Relaxed structures: Cmcm Sr3Sn2O7(100) on Fd-3m Ge(100)

1 cell of Sr3Sn2O7(100) on 2 of Ge(100), with [010] along [001]; the film is strained by −0.9% and −2.3% in the plane and +1.5% along its normal. The learned potential PET-MAD placed the film on the substrate, for up to three pairs of terminations. DFT then relaxed up to 6 Å on each side of the interface, with the rest of the substrate held and the rest of the film rigid, and the same atoms of each slab alone.

The strained slab of Cmcm Sr3Sn2O7(100) alone (28 O, 8 Sn and 12 Sr atoms), relaxed in r2SCAN+rVV10:
48
Lattice="4.0008 4.0008 0 -4.0008 4.0008 0 0 0 32" pbc="T T F"
O 1.979 2.074 6.725
O 1.634 5.719 6.724
Sr 3.58 4.009 6.877
Sr -0.305 4.121 6.879
O -0.248 2.361 8.584
O -2.656 3.952 8.573
Sn 1.739 1.949 8.757
Sn 1.754 5.965 8.757
O 2.131 3.953 9.002
O -0.249 5.573 8.996
O 1.502 1.727 10.802
O -2.036 2.213 10.802
Sr -0.167 3.889 10.822
Sr 3.817 3.869 10.823
O 1.779 3.927 12.542
O -0.221 5.93 12.55
Sn 1.777 1.923 12.846
Sn 1.781 5.931 12.846
O -0.221 1.925 13.093
O -2.22 3.927 13.106
Sr -0.197 3.947 14.716
Sr 3.754 3.904 14.716
O 1.975 2.132 14.899
O 1.584 5.721 14.899
O -0.024 0.132 17.124
O -0.422 3.724 17.125
Sr 1.754 1.903 17.309
Sr 1.806 5.947 17.309
O 1.779 3.924 18.928
O -0.217 5.928 18.92
Sn -0.219 3.932 19.177
Sn 3.776 3.924 19.178
O -0.224 1.927 19.481
O -2.222 3.931 19.474
Sr 1.754 1.903 21.206
O 3.521 3.656 21.214
O 0.034 4.198 21.213
Sr 1.798 5.952 21.205
O -0.218 1.927 22.928
O -2.224 3.923 22.942
Sn -0.22 3.932 23.254
Sn 3.774 3.923 23.254
O 1.776 3.933 23.502
O -0.231 5.928 23.522
Sr 1.72 1.883 25.087
Sr 1.828 5.977 25.087
O -0.018 0.148 25.276
O -0.43 3.702 25.275
